Relaxed structures from a DFT study of La in place of Hf at the 180° domain wall on (100) in polar orthorhombic (Pca21) HfO2

They can include metastable forms and reference structures, such as a clean host or a free molecule. Learned potentials proposed many of the starting structures, and made any amorphous part.

The defect with the wall at one place (Hf63LaO128, charge -1), relaxed in r2SCAN+rVV10:
192
Lattice="5.0433 5.0175 0 -5.0433 5.0175 0 -0.0796 -0.0986 41.7542" pbc="T T T"
Hf 0.084 4.92 0.172
Hf 0.084 9.937 0.172
O -2.799 5.767 0.627
O 2.245 5.767 0.627
O -1.256 3.391 1.276
O -1.255 8.409 1.276
O 1.265 3.588 1.378
O 1.265 8.605 1.378
O -0.481 0.773 1.962
O -0.482 5.791 1.962
Hf -2.416 4.877 2.439
Hf 2.627 4.877 2.439
Hf 0.057 2.555 2.776
Hf 0.057 7.572 2.776
O -3.091 6.615 3.251
O 1.952 6.615 3.251
O -1.179 3.932 3.861
O 3.865 3.932 3.861
O -3.706 3.916 3.982
O 1.337 3.916 3.982
O -0.598 1.578 4.537
O -0.598 6.595 4.537
Hf -2.447 2.551 5.036
Hf -2.447 7.568 5.036
Hf 0.078 4.877 5.383
Hf 0.078 9.894 5.382
O -3.118 5.851 5.88
O 1.925 5.852 5.88
O -1.184 3.504 6.445
O -1.184 8.522 6.445
O 1.338 3.507 6.585
O 1.338 8.525 6.585
O -0.595 0.835 7.144
O -0.595 5.852 7.144
Hf -2.444 4.88 7.647
Hf 2.6 4.88 7.647
Hf 0.08 2.551 7.99
Hf 0.08 7.569 7.99
O -3.112 6.6 8.486
O 1.931 6.6 8.486
O -1.18 3.923 9.044
O 3.863 3.924 9.044
O -3.704 3.927 9.179
O 1.34 3.927 9.179
O -0.58 1.587 9.765
O -0.581 6.605 9.765
Hf -2.44 2.556 10.255
Hf -2.44 7.574 10.255
Hf 0.089 4.88 10.596
Hf 0.089 9.897 10.596
O -3.082 5.827 11.068
O 1.962 5.827 11.068
O -1.186 3.532 11.648
O -1.186 8.55 11.648
O 1.334 3.488 11.755
O 1.334 8.505 11.754
O -0.488 0.794 12.421
O -0.488 5.811 12.42
Hf -2.444 4.893 12.856
Hf 2.599 4.893 12.856
Hf 0.116 2.572 13.183
Hf 0.116 7.59 13.183
O -2.811 6.739 13.559
O 2.232 6.739 13.559
O -1.281 3.793 14.302
O 3.762 3.793 14.301
O -3.804 4.134 14.302
O 1.24 4.134 14.305
O 0.249 1.719 15.044
O 0.248 6.734 15.043
Hf 2.37 2.57 15.455
Hf 2.371 7.587 15.454
Hf -0.118 4.892 15.784
Hf 4.925 4.893 15.782
O -2.073 5.806 16.178
O 2.971 5.807 16.18
O 1.145 8.503 16.848
O 1.146 3.483 16.857
O -1.377 3.532 16.959
O -1.378 8.55 16.954
O 0.522 0.815 17.532
O 0.523 5.831 17.53
Hf -2.653 4.876 18.042
Hf 2.391 4.876 18.043
Hf -0.125 2.552 18.387
Hf -0.126 7.573 18.381
O -1.985 6.608 18.835
O 3.062 6.604 18.837
O -3.909 3.929 19.413
O 1.137 3.931 19.436
O -1.385 3.919 19.571
O 3.658 3.926 19.563
O 0.554 1.581 20.119
O 0.55 6.584 20.103
Hf -2.656 2.557 20.646
Hf 2.4 2.555 20.649
Hf -0.123 4.881 20.995
Hf 4.915 4.894 21.002
O -1.959 5.857 21.46
O 3.077 5.872 21.483
O 1.135 3.498 22.044
O 1.118 8.528 21.976
O -1.39 8.518 22.149
O -1.399 3.511 22.185
O 0.58 5.862 22.708
O 0.539 0.838 22.758
Hf -2.659 4.853 23.253
Hf 2.413 4.876 23.27
Hf -0.114 2.611 23.63
Hf -0.17 7.515 23.586
O -1.957 6.5 24.113
O 3.169 6.506 24.21
O -3.855 3.775 24.529
O 3.562 3.794 24.692
O 1.107 4.086 24.667
O -1.397 3.898 24.837
O 0.658 1.8 25.306
O 0.427 6.65 25.429
Hf 2.411 2.557 25.915
Hf 2.322 7.573 25.922
La 4.882 4.962 26.181
Hf -0.151 4.877 26.258
O -2.071 5.807 26.751
O 2.744 5.852 26.823
O 1.1 3.509 27.317
O -1.393 3.47 27.461
O 1.167 8.401 27.461
O -1.489 8.463 27.574
O 0.371 5.779 28.113
O 0.619 0.894 28.196
Hf -2.655 4.858 28.558
Hf 2.307 4.865 28.561
Hf -0.155 2.559 28.905
Hf -0.163 7.564 28.908
O 3.052 6.57 29.429
O -1.993 6.551 29.481
O -3.931 3.928 30.011
O 1.1 3.901 29.988
O -1.416 3.911 30.137
O 3.623 3.909 30.15
O 0.497 1.599 30.747
O 0.547 6.576 30.692
Hf -2.671 2.535 31.164
Hf 2.365 2.527 31.173
Hf -0.153 4.872 31.516
Hf 4.893 4.871 31.508
O -1.984 5.848 32.069
O 3.046 5.848 32.058
O 1.112 3.513 32.602
O 1.114 8.515 32.603
O -1.41 3.493 32.746
O -1.411 8.512 32.752
O 0.532 0.82 33.318
O 0.526 5.845 33.307
Hf -2.669 4.868 33.784
Hf 2.375 4.873 33.779
Hf -0.145 2.541 34.12
Hf -0.147 7.563 34.122
O -1.989 6.58 34.666
O 3.056 6.583 34.663
O -3.928 3.907 35.211
O 1.115 3.907 35.207
O -1.406 3.919 35.35
O 3.637 3.92 35.352
O 0.53 1.57 35.922
O 0.533 6.585 35.919
Hf -2.666 2.54 36.389
Hf 2.376 2.541 36.388
Hf -0.14 4.867 36.733
Hf 4.903 4.867 36.735
O -1.986 5.846 37.268
O 3.057 5.845 37.268
O 1.118 3.507 37.816
O 1.119 8.524 37.816
O -1.409 3.485 37.935
O -1.409 8.503 37.936
O 0.507 0.803 38.551
O 0.506 5.821 38.551
Hf -2.644 4.867 38.995
Hf 2.399 4.867 38.995
Hf -0.167 2.544 39.333
Hf -0.167 7.561 39.333
O -2.098 6.642 39.84
O 2.945 6.642 39.84
O -3.854 3.837 40.419
O 1.189 3.837 40.419
O -1.335 4.025 40.523
O 3.708 4.025 40.524
O 0.224 1.658 41.171
O 0.224 6.675 41.171
Hf -2.671 2.505 41.599
Hf 2.372 2.505 41.599

The defect with the wall at one place (Hf63LaO128, charge -1), relaxed in r2SCAN+rVV10:
192
Lattice="5.0433 5.0175 0 -5.0433 5.0175 0 -0.0796 -0.0986 41.7542" pbc="T T T"
Hf 0.085 4.928 0.15
Hf 0.085 9.946 0.15
O -2.81 5.775 0.582
O 2.233 5.775 0.582
O -1.254 3.406 1.23
O -1.253 8.424 1.23
O 1.266 3.595 1.335
O 1.266 8.614 1.334
O -0.49 0.79 1.913
O -0.49 5.806 1.914
Hf -2.422 4.888 2.416
Hf 2.621 4.888 2.416
Hf 0.054 2.566 2.754
Hf 0.054 7.583 2.753
O -3.099 6.627 3.204
O 1.946 6.628 3.204
O -1.183 3.946 3.819
O 3.861 3.946 3.816
O -3.711 3.926 3.939
O 1.333 3.925 3.94
O -0.608 1.587 4.486
O -0.608 6.603 4.485
Hf -2.453 2.564 5.015
Hf -2.453 7.582 5.015
Hf 0.071 4.89 5.361
Hf 0.072 9.909 5.359
O -3.129 5.865 5.836
O 1.914 5.865 5.834
O -1.19 3.514 6.405
O -1.19 8.533 6.396
O 1.332 8.542 6.546
O 1.331 3.524 6.55
O -0.611 0.854 7.088
O -0.613 5.87 7.086
Hf -2.452 4.891 7.628
Hf 2.593 4.891 7.627
Hf 0.069 2.559 7.972
Hf 0.07 7.579 7.966
O -3.135 6.603 8.449
O 1.913 6.607 8.447
O -1.189 3.937 9.009
O 3.857 3.935 8.986
O -3.711 3.937 9.151
O 1.332 3.93 9.159
O -0.617 1.584 9.699
O -0.614 6.588 9.683
Hf -2.456 2.565 10.237
Hf -2.443 7.584 10.234
Hf -4.966 4.906 10.588
Hf 0.071 4.893 10.58
O -3.134 5.886 11.078
O 1.9 5.871 11.056
O -1.186 3.511 11.627
O -1.169 8.542 11.558
O 1.338 8.529 11.737
O 1.347 3.522 11.773
O -0.593 0.851 12.344
O -0.635 5.875 12.293
Hf 2.607 4.864 12.84
Hf -2.465 4.887 12.858
Hf 0.063 2.622 13.217
Hf 0.12 7.525 13.173
O 1.906 6.51 13.702
O -3.222 6.516 13.799
O 3.804 3.783 14.114
O -3.613 3.804 14.28
O -1.158 4.096 14.253
O 1.346 3.909 14.423
O -0.708 1.812 14.894
O -0.477 6.66 15.017
Hf -2.462 2.567 15.502
Hf -2.373 7.582 15.508
Hf 0.101 4.887 15.846
La -4.933 4.972 15.767
O 2.023 5.816 16.337
O -2.793 5.859 16.408
O -1.151 3.518 16.904
O 1.342 3.479 17.046
O -1.218 8.41 17.048
O 1.437 8.471 17.157
O -0.42 5.787 17.7
O -0.665 0.901 17.785
Hf -2.358 4.874 18.146
Hf 2.605 4.867 18.144
Hf 0.105 2.57 18.491
Hf 0.113 7.574 18.494
O -3.098 6.583 19.012
O 1.945 6.564 19.064
O -1.151 3.911 19.575
O 3.88 3.937 19.598
O -3.675 3.921 19.729
O 1.364 3.923 19.718
O -0.542 1.611 20.34
O -0.591 6.588 20.285
Hf -2.424 7.563 20.748
Hf -2.417 2.537 20.757
Hf -4.942 4.879 21.094
Hf 0.105 4.88 21.102
O -3.087 5.849 21.635
O 1.943 5.85 21.647
O -1.164 3.523 22.189
O -1.166 8.525 22.189
O 1.357 3.498 22.317
O 1.358 8.516 22.322
O -0.564 0.818 22.927
O -0.56 5.843 22.916
Hf -2.426 4.879 23.362
Hf 2.619 4.874 23.367
Hf 0.099 2.555 23.702
Hf 0.1 7.577 23.704
O -3.073 6.621 24.217
O 1.971 6.618 24.22
O -1.177 3.898 24.796
O 3.866 3.897 24.801
O -3.7 3.95 24.897
O 1.343 3.948 24.896
O -0.481 1.627 25.574
O -0.484 6.642 25.573
Hf -2.438 2.539 25.963
Hf -2.439 7.555 25.964
Hf -4.93 4.862 26.293
Hf 0.114 4.861 26.292
O -2.807 5.713 26.707
O 2.239 5.714 26.708
O 1.244 3.297 27.447
O 1.244 8.315 27.447
O -1.278 3.639 27.451
O -1.279 8.655 27.452
O 0.251 0.692 28.193
O 0.252 5.71 28.192
Hf -2.679 4.858 28.564
Hf 2.365 4.858 28.563
Hf -0.118 2.538 28.89
Hf -0.118 7.555 28.89
O -2.075 6.635 29.333
O 2.969 6.636 29.334
O -3.898 3.943 29.996
O 1.145 3.943 29.996
O -1.379 3.899 30.104
O 3.665 3.899 30.104
O 0.516 1.603 30.685
O 0.516 6.621 30.685
Hf -2.655 2.551 31.15
Hf 2.388 2.551 31.15
Hf -0.127 4.875 31.491
Hf -0.127 9.892 31.491
O -1.987 5.844 31.989
O 3.056 5.844 31.989
O 1.135 3.504 32.572
O 1.135 8.521 32.572
O -1.389 3.507 32.707
O -1.389 8.525 32.708
O 0.541 0.831 33.267
O 0.541 5.848 33.267
Hf -2.651 4.88 33.757
Hf 2.392 4.88 33.757
Hf -0.129 2.551 34.1
Hf -0.128 7.569 34.1
O -1.979 6.596 34.61
O 3.065 6.596 34.61
O -3.912 3.924 35.167
O 1.131 3.924 35.167
O -1.391 3.927 35.307
O 3.652 3.927 35.307
O 0.542 1.58 35.874
O 0.542 6.598 35.874
Hf -2.655 2.555 36.365
Hf 2.389 2.555 36.365
Hf -0.13 4.88 36.711
Hf 4.913 4.881 36.711
O -1.98 5.854 37.218
O 3.063 5.854 37.218
O 1.127 3.515 37.771
O 1.127 8.533 37.771
O -1.401 3.5 37.891
O -1.401 8.517 37.891
O 0.511 0.816 38.504
O 0.511 5.834 38.504
Hf -2.638 4.877 38.972
Hf 2.405 4.877 38.972
Hf -0.165 2.555 39.309
Hf -0.165 7.572 39.309
O -2.101 6.658 39.792
O 2.943 6.658 39.792
O -3.849 3.845 40.375
O 1.194 3.845 40.375
O -1.329 4.04 40.477
O 3.714 4.04 40.477
O 0.217 1.667 41.126
O 0.216 6.684 41.126
Hf -2.67 2.513 41.576
Hf 2.374 2.513 41.576

The defect with the wall at one place (Hf63LaO128, charge -1), relaxed in r2SCAN+rVV10:
192
Lattice="5.0433 5.0175 0 -5.0433 5.0175 0 -0.0796 -0.0986 41.7542" pbc="T T T"
Hf 0.087 4.921 0.162
Hf 0.088 9.939 0.161
O -2.8 5.768 0.605
O 2.242 5.768 0.605
O -1.251 3.395 1.254
O -1.251 8.413 1.254
O 1.269 3.588 1.356
O 1.269 8.607 1.356
O -0.482 0.778 1.939
O -0.481 5.795 1.939
Hf -2.415 4.879 2.428
Hf 2.628 4.879 2.428
Hf 0.059 2.557 2.765
Hf 0.059 7.575 2.765
O -3.09 6.619 3.227
O 1.953 6.619 3.227
O -1.176 3.936 3.84
O 3.867 3.936 3.84
O -3.704 3.918 3.959
O 1.339 3.918 3.96
O -0.597 1.579 4.513
O -0.597 6.597 4.513
Hf -2.446 2.554 5.026
Hf -2.445 7.572 5.026
Hf 0.08 4.88 5.372
Hf 0.08 9.898 5.372
O -3.116 5.853 5.856
O 1.928 5.853 5.856
O -1.181 3.505 6.423
O -1.181 8.523 6.423
O 1.34 3.511 6.564
O 1.34 8.528 6.563
O -0.593 0.838 7.12
O -0.593 5.856 7.12
Hf -2.442 4.881 7.636
Hf 2.601 4.881 7.636
Hf 0.083 2.553 7.98
Hf 0.082 7.57 7.979
O -3.108 6.603 8.462
O 1.934 6.603 8.462
O -1.178 3.927 9.023
O 3.865 3.927 9.023
O -3.702 3.929 9.157
O 1.342 3.927 9.159
O -0.578 1.588 9.74
O -0.579 6.606 9.74
Hf -2.438 2.558 10.245
Hf -2.438 7.576 10.245
Hf -4.951 4.883 10.585
Hf 0.092 4.883 10.587
O -3.079 5.828 11.044
O 1.968 5.826 11.043
O -1.183 3.531 11.628
O -1.185 8.552 11.626
O 1.336 3.49 11.738
O 1.335 8.505 11.73
O -0.484 0.799 12.398
O -0.483 5.815 12.393
Hf -2.441 4.893 12.843
Hf 2.601 4.894 12.847
Hf 0.125 2.571 13.176
Hf 0.114 7.597 13.172
O -2.801 6.744 13.533
O 2.233 6.739 13.537
O -1.277 3.79 14.283
O 3.766 3.804 14.28
O -3.805 4.137 14.27
O 1.243 4.134 14.294
O 0.267 1.722 15.033
O 0.241 6.719 15.012
Hf 2.375 2.567 15.444
Hf 2.366 7.59 15.437
Hf -0.119 4.887 15.774
Hf 4.927 4.901 15.786
O -2.072 5.799 16.153
O 2.982 5.825 16.18
O 1.127 8.501 16.789
O -1.388 3.524 16.947
O 1.149 3.476 16.857
O -1.381 8.534 16.911
O 0.539 5.83 17.508
O 0.501 0.805 17.562
Hf -2.661 4.846 18.025
Hf 2.407 4.873 18.039
Hf -0.114 2.613 18.403
Hf -0.167 7.522 18.357
O -1.983 6.519 18.85
O 3.145 6.524 18.953
O -3.849 3.778 19.315
O 3.567 3.798 19.457
O 1.119 4.088 19.454
O -1.391 3.905 19.6
O 0.64 1.815 20.092
O 0.414 6.657 20.202
Hf 2.408 2.563 20.68
Hf 2.324 7.575 20.691
Hf -0.148 4.879 21.029
La 4.887 4.96 20.952
O -2.079 5.806 21.51
O 2.739 5.847 21.582
O 1.103 3.509 22.093
O -1.39 3.472 22.226
O 1.171 8.399 22.233
O -1.487 8.463 22.34
O 0.369 5.779 22.883
O 0.616 0.892 22.968
Hf -2.654 4.86 23.325
Hf 2.308 4.865 23.328
Hf -0.153 2.562 23.674
Hf -0.162 7.566 23.677
O -1.993 6.554 24.248
O 3.051 6.573 24.194
O -3.929 3.931 24.78
O 1.103 3.905 24.758
O -1.414 3.913 24.903
O 3.625 3.91 24.917
O 0.497 1.602 25.516
O 0.547 6.579 25.46
Hf 2.366 2.529 25.942
Hf 2.374 7.554 25.932
Hf -0.152 4.874 26.284
Hf 4.895 4.873 26.276
O 3.047 5.85 26.826
O -1.982 5.851 26.837
O 1.113 3.514 27.371
O 1.115 8.516 27.371
O -1.409 3.496 27.516
O -1.411 8.515 27.522
O 0.534 0.822 28.084
O 0.528 5.847 28.073
Hf 2.375 4.875 28.548
Hf -2.669 4.87 28.553
Hf -0.143 2.542 28.887
Hf -0.144 7.564 28.89
O -1.985 6.579 29.436
O 3.06 6.582 29.433
O -3.927 3.909 29.979
O 1.116 3.909 29.974
O -1.406 3.916 30.125
O 3.637 3.917 30.126
O 0.536 1.569 30.681
O 0.539 6.584 30.678
Hf -2.664 2.539 31.16
Hf 2.379 2.54 31.16
Hf -0.14 4.87 31.5
Hf 4.903 4.871 31.501
O -1.98 5.851 32.039
O 3.063 5.85 32.039
O 1.12 3.505 32.581
O 1.12 8.522 32.582
O -1.402 3.498 32.729
O -1.402 8.515 32.73
O 0.54 0.83 33.286
O 0.54 5.848 33.285
Hf -2.66 4.875 33.77
Hf 2.383 4.875 33.77
Hf -0.139 2.545 34.111
Hf -0.139 7.562 34.111
O -1.98 6.585 34.642
O 3.063 6.585 34.642
O -3.921 3.912 35.186
O 1.122 3.912 35.186
O -1.399 3.921 35.331
O 3.644 3.921 35.331
O 0.539 1.571 35.896
O 0.539 6.588 35.896
Hf -2.66 2.545 36.378
Hf 2.383 2.545 36.378
Hf -0.135 4.872 36.723
Hf 4.909 4.871 36.723
O -1.981 5.848 37.244
O 3.062 5.848 37.244
O 1.123 3.509 37.793
O 1.123 8.527 37.793
O -1.404 3.49 37.914
O -1.404 8.508 37.914
O 0.511 0.808 38.527
O 0.511 5.825 38.527
Hf -2.639 4.869 38.984
Hf 2.404 4.87 38.984
Hf -0.164 2.547 39.322
Hf -0.165 7.564 39.322
O -2.097 6.647 39.816
O 2.947 6.647 39.817
O -3.849 3.838 40.397
O 1.194 3.838 40.397
O -1.33 4.029 40.501
O 3.713 4.03 40.501
O 0.224 1.659 41.149
O 0.223 6.676 41.149
Hf -2.668 2.506 41.588
Hf 2.376 2.506 41.588

The defect with the wall at one place (Hf63LaO128, charge -1), relaxed in r2SCAN+rVV10:
192
Lattice="5.0433 5.0175 0 -5.0433 5.0175 0 -0.0796 -0.0986 41.7542" pbc="T T T"
Hf 0.087 4.919 0.161
Hf 0.087 9.937 0.161
O -2.802 5.765 0.606
O 2.241 5.765 0.606
O -1.252 3.392 1.253
O -1.252 8.41 1.253
O 1.268 3.586 1.357
O 1.268 8.603 1.357
O -0.483 0.775 1.939
O -0.483 5.792 1.939
Hf -2.416 4.875 2.428
Hf 2.627 4.875 2.428
Hf 0.058 2.553 2.765
Hf 0.058 7.571 2.765
O -3.092 6.614 3.227
O 1.951 6.613 3.228
O -1.177 3.93 3.84
O 3.866 3.93 3.84
O -3.705 3.913 3.961
O 1.339 3.912 3.961
O -0.599 1.573 4.511
O -0.6 6.591 4.511
Hf -2.447 2.548 5.026
Hf -2.447 7.566 5.026
Hf 0.079 4.875 5.372
Hf 0.078 9.892 5.372
O -3.12 5.849 5.858
O 1.924 5.849 5.858
O -1.183 3.499 6.423
O -1.183 8.517 6.423
O 1.339 3.506 6.567
O 1.339 8.523 6.566
O -0.6 0.833 7.115
O -0.6 5.851 7.115
Hf -2.443 4.874 7.638
Hf 2.6 4.874 7.638
Hf 0.078 2.545 7.98
Hf 0.078 7.562 7.979
O -3.119 6.591 8.467
O 1.923 6.59 8.467
O -1.181 3.92 9.024
O 3.862 3.919 9.024
O -3.704 3.917 9.167
O 1.34 3.916 9.17
O -0.595 1.57 9.723
O -0.597 6.587 9.723
Hf -2.443 2.547 10.247
Hf -2.443 7.564 10.247
Hf 0.085 4.877 10.592
Hf 0.084 9.893 10.588
O -3.112 5.842 11.068
O 1.937 5.841 11.069
O -1.177 3.502 11.628
O -1.177 8.521 11.627
O 1.343 3.503 11.769
O 1.341 8.515 11.761
O -0.58 0.825 12.345
O -0.578 5.844 12.342
Hf -2.438 4.87 12.854
Hf 2.609 4.868 12.857
Hf 0.096 2.541 13.199
Hf 0.089 7.568 13.198
O -3.07 6.624 13.643
O 1.961 6.616 13.652
O -1.179 3.897 14.232
O 3.862 3.895 14.233
O -3.712 3.95 14.33
O 1.341 3.936 14.351
O -0.472 1.618 15.006
O -0.495 6.616 14.999
Hf -2.445 2.54 15.444
Hf -2.443 7.547 15.458
Hf -4.92 4.859 15.807
Hf 0.132 4.854 15.781
O -2.837 5.706 16.146
O 2.249 5.717 16.152
O 1.229 8.294 16.849
O 1.251 3.299 16.915
O -1.28 3.633 16.887
O -1.274 8.633 16.869
O 0.252 5.699 17.632
O 0.236 0.695 17.688
Hf -2.656 4.826 18.045
Hf 2.388 4.866 18.064
Hf -0.105 2.592 18.407
Hf -0.148 7.518 18.374
O -2.091 6.564 18.807
O 3.03 6.586 18.893
O -3.834 3.801 19.347
O 3.582 3.789 19.448
O 1.148 4.098 19.492
O -1.372 3.908 19.589
O 0.569 1.865 20.149
O 0.387 6.68 20.223
Hf 2.392 2.575 20.678
Hf 2.333 7.588 20.698
Hf -0.145 4.884 21.033
La 4.894 4.953 20.953
O -2.1 5.803 21.491
O 2.733 5.845 21.564
O 1.105 3.519 22.113
O -1.389 3.482 22.224
O 1.175 8.401 22.243
O -1.487 8.466 22.334
O 0.364 5.786 22.885
O 0.611 0.894 22.974
Hf -2.656 4.87 23.325
Hf 2.31 4.872 23.326
Hf -0.15 2.57 23.674
Hf -0.162 7.574 23.678
O -1.997 6.564 24.244
O 3.048 6.584 24.188
O -3.927 3.941 24.783
O 1.106 3.916 24.762
O -1.413 3.921 24.902
O 3.626 3.919 24.914
O 0.496 1.613 25.518
O 0.545 6.589 25.461
Hf -2.669 2.545 25.93
Hf 2.367 2.538 25.942
Hf -0.15 4.881 26.284
Hf 4.896 4.881 26.276
O -1.983 5.857 26.835
O 3.046 5.856 26.824
O 1.114 3.52 27.372
O 1.116 8.522 27.372
O -1.408 3.503 27.514
O -1.409 8.522 27.52
O 0.534 0.827 28.084
O 0.529 5.853 28.073
Hf 2.376 4.881 28.547
Hf -2.668 4.875 28.552
Hf -0.142 2.549 28.887
Hf -0.143 7.57 28.889
O -1.984 6.585 29.435
O 3.06 6.588 29.432
O -3.926 3.915 29.979
O 1.117 3.915 29.975
O -1.405 3.921 30.124
O 3.638 3.922 30.125
O 0.536 1.575 30.681
O 0.539 6.589 30.678
Hf -2.663 2.544 31.16
Hf 2.379 2.544 31.159
Hf -0.139 4.875 31.499
Hf 4.904 4.875 31.501
O -1.98 5.855 32.038
O 3.063 5.854 32.038
O 1.12 3.509 32.581
O 1.12 8.525 32.582
O -1.401 3.501 32.729
O -1.402 8.519 32.729
O 0.541 0.833 33.285
O 0.54 5.851 33.285
Hf -2.659 4.878 33.77
Hf 2.384 4.877 33.77
Hf -0.138 2.548 34.111
Hf -0.138 7.565 34.111
O -1.98 6.587 34.642
O 3.064 6.587 34.641
O -3.921 3.914 35.186
O 1.122 3.914 35.186
O -1.399 3.923 35.33
O 3.644 3.923 35.33
O 0.539 1.572 35.896
O 0.539 6.59 35.896
Hf -2.66 2.546 36.377
Hf 2.383 2.546 36.378
Hf -0.134 4.873 36.723
Hf 4.909 4.873 36.723
O -1.981 5.849 37.244
O 3.062 5.849 37.244
O 1.123 3.51 37.793
O 1.123 8.527 37.793
O -1.404 3.49 37.914
O -1.404 8.508 37.914
O 0.511 0.808 38.527
O 0.511 5.825 38.527
Hf -2.639 4.869 38.984
Hf 2.404 4.869 38.984
Hf -0.165 2.547 39.321
Hf -0.165 7.564 39.321
O -2.096 6.646 39.816
O 2.947 6.646 39.816
O -3.849 3.836 40.397
O 1.194 3.836 40.397
O -1.33 4.029 40.501
O 3.713 4.029 40.501
O 0.223 1.657 41.149
O 0.223 6.675 41.149
Hf -2.668 2.503 41.588
Hf 2.375 2.503 41.588

The defect with the wall at one place (Hf63LaO128, charge -1), relaxed in r2SCAN+rVV10:
192
Lattice="5.0433 5.0175 0 -5.0433 5.0175 0 -0.0796 -0.0986 41.7542" pbc="T T T"
Hf 0.082 4.92 0.16
Hf 0.082 9.938 0.16
O -2.812 5.763 0.607
O 2.231 5.763 0.607
O -1.261 3.387 1.254
O -1.261 8.404 1.254
O 1.258 3.582 1.358
O 1.258 8.6 1.358
O -0.495 0.769 1.938
O -0.495 5.786 1.938
Hf -2.426 4.867 2.428
Hf 2.617 4.867 2.428
Hf 0.047 2.547 2.765
Hf 0.047 7.564 2.765
O -3.106 6.603 3.228
O 1.938 6.603 3.228
O -1.191 3.919 3.841
O 3.852 3.919 3.841
O -3.718 3.902 3.963
O 1.326 3.902 3.963
O -0.614 1.561 4.511
O -0.614 6.579 4.511
Hf -2.463 2.533 5.026
Hf -2.463 7.551 5.026
Hf 0.062 4.861 5.372
Hf 0.062 9.879 5.372
O -3.137 5.834 5.86
O 1.906 5.835 5.861
O -1.201 3.482 6.425
O -1.201 8.5 6.424
O 1.32 3.49 6.57
O 1.32 8.507 6.569
O -0.622 0.815 7.115
O -0.622 5.833 7.115
Hf -2.463 4.854 7.638
Hf 2.58 4.854 7.639
Hf 0.056 2.525 7.98
Hf 0.056 7.543 7.979
O -3.145 6.566 8.47
O 1.897 6.566 8.472
O -1.204 3.895 9.027
O 3.839 3.896 9.025
O -3.726 3.893 9.174
O 1.319 3.892 9.175
O -0.625 1.543 9.72
O -0.626 6.56 9.717
Hf -2.469 2.519 10.25
Hf -2.468 7.536 10.248
Hf 0.055 4.85 10.589
Hf 0.055 9.868 10.592
O -3.144 5.819 11.073
O 1.897 5.822 11.08
O -1.205 3.473 11.632
O -1.205 8.491 11.626
O 1.311 3.474 11.779
O 1.316 8.489 11.775
O -0.625 0.809 12.332
O -0.627 5.82 12.323
Hf -2.467 4.844 12.856
Hf 2.575 4.835 12.858
Hf 0.055 2.517 13.205
Hf 0.055 7.522 13.203
O 1.906 6.548 13.695
O -3.147 6.569 13.665
O -1.205 3.881 14.243
O 3.838 3.875 14.222
O -3.722 3.884 14.353
O 1.313 3.902 14.384
O -0.597 6.554 14.944
O -0.612 1.537 14.968
Hf -2.472 2.515 15.459
Hf -2.48 7.535 15.465
Hf 0.054 4.828 15.843
Hf 0.091 9.855 15.788
O -3.067 5.765 16.214
O 1.923 5.812 16.359
O -1.232 8.523 16.806
O -1.235 3.486 16.852
O 1.296 8.406 16.913
O 1.276 3.408 16.968
O -0.583 5.815 17.587
O -0.319 0.631 17.653
Hf 2.64 4.823 18.067
Hf -2.521 4.867 18.05
Hf 0.057 7.552 18.374
Hf -0.024 2.533 18.453
O -3.094 6.58 18.897
O 2.872 6.638 18.919
O -3.727 3.864 19.394
O -1.381 8.539 19.416
O -1.286 4.021 19.524
O 1.273 4.185 19.494
O 0.429 6.664 20.171
O 0.101 2.142 20.446
Hf -2.568 2.609 20.714
Hf 2.249 2.584 20.728
La 4.931 4.952 20.92
Hf -0.084 4.907 21.022
O -2.112 5.845 21.446
O 2.766 5.861 21.581
O 1.143 3.575 22.181
O 1.217 8.424 22.223
O -1.359 3.58 22.261
O -1.454 8.504 22.304
O 0.622 0.922 22.948
O 0.391 5.835 22.872
Hf -2.64 4.913 23.325
Hf 2.356 4.913 23.338
Hf -0.13 2.604 23.681
Hf -0.132 7.613 23.651
O -1.981 6.613 24.227
O 3.074 6.634 24.193
O -3.903 3.979 24.774
O 1.128 3.958 24.773
O -1.392 3.961 24.911
O 3.652 3.961 24.904
O 0.524 1.643 25.508
O 0.562 6.629 25.455
Hf -2.652 2.584 25.93
Hf 2.392 2.576 25.935
Hf -0.127 4.919 26.28
Hf 4.918 4.915 26.272
O -1.966 5.894 26.833
O 3.066 5.891 26.821
O 1.134 3.549 27.372
O 1.133 8.557 27.369
O -1.39 3.538 27.517
O -1.389 8.555 27.515
O 0.551 0.86 28.081
O 0.551 5.887 28.071
Hf -2.651 4.908 28.549
Hf 2.393 4.911 28.543
Hf -0.126 2.58 28.884
Hf -0.127 7.601 28.886
O -1.966 6.614 29.434
O 3.077 6.616 29.432
O -3.911 3.943 29.977
O 1.133 3.944 29.974
O -1.391 3.949 30.124
O 3.652 3.95 30.123
O 0.551 1.6 30.679
O 0.552 6.616 30.677
Hf -2.65 2.568 31.157
Hf 2.393 2.569 31.157
Hf -0.126 4.901 31.497
Hf 4.917 4.902 31.498
O -1.969 5.878 32.039
O 3.074 5.878 32.039
O 1.13 3.53 32.58
O 1.13 8.547 32.58
O -1.391 3.523 32.728
O -1.391 8.541 32.728
O 0.55 0.854 33.285
O 0.551 5.872 33.285
Hf -2.652 4.896 33.767
Hf 2.392 4.895 33.768
Hf -0.132 2.567 34.109
Hf -0.131 7.584 34.108
O -1.972 6.604 34.642
O 3.071 6.604 34.642
O -3.915 3.93 35.185
O 1.128 3.93 35.185
O -1.394 3.939 35.33
O 3.649 3.939 35.33
O 0.542 1.586 35.896
O 0.543 6.604 35.896
Hf -2.656 2.558 36.376
Hf 2.387 2.558 36.376
Hf -0.131 4.886 36.721
Hf 4.912 4.886 36.721
O -1.98 5.86 37.245
O 3.063 5.86 37.245
O 1.123 3.519 37.792
O 1.123 8.536 37.792
O -1.403 3.5 37.913
O -1.403 8.518 37.913
O 0.512 0.816 38.528
O 0.512 5.834 38.528
Hf -2.641 4.874 38.983
Hf 2.402 4.874 38.983
Hf -0.167 2.553 39.32
Hf -0.167 7.571 39.32
O -2.098 6.65 39.818
O 2.946 6.65 39.818
O -3.853 3.839 40.397
O 1.191 3.839 40.397
O -1.334 4.032 40.502
O 3.709 4.032 40.502
O 0.221 1.659 41.148
O 0.221 6.676 41.148
Hf -2.677 2.501 41.587
Hf 2.367 2.501 41.587
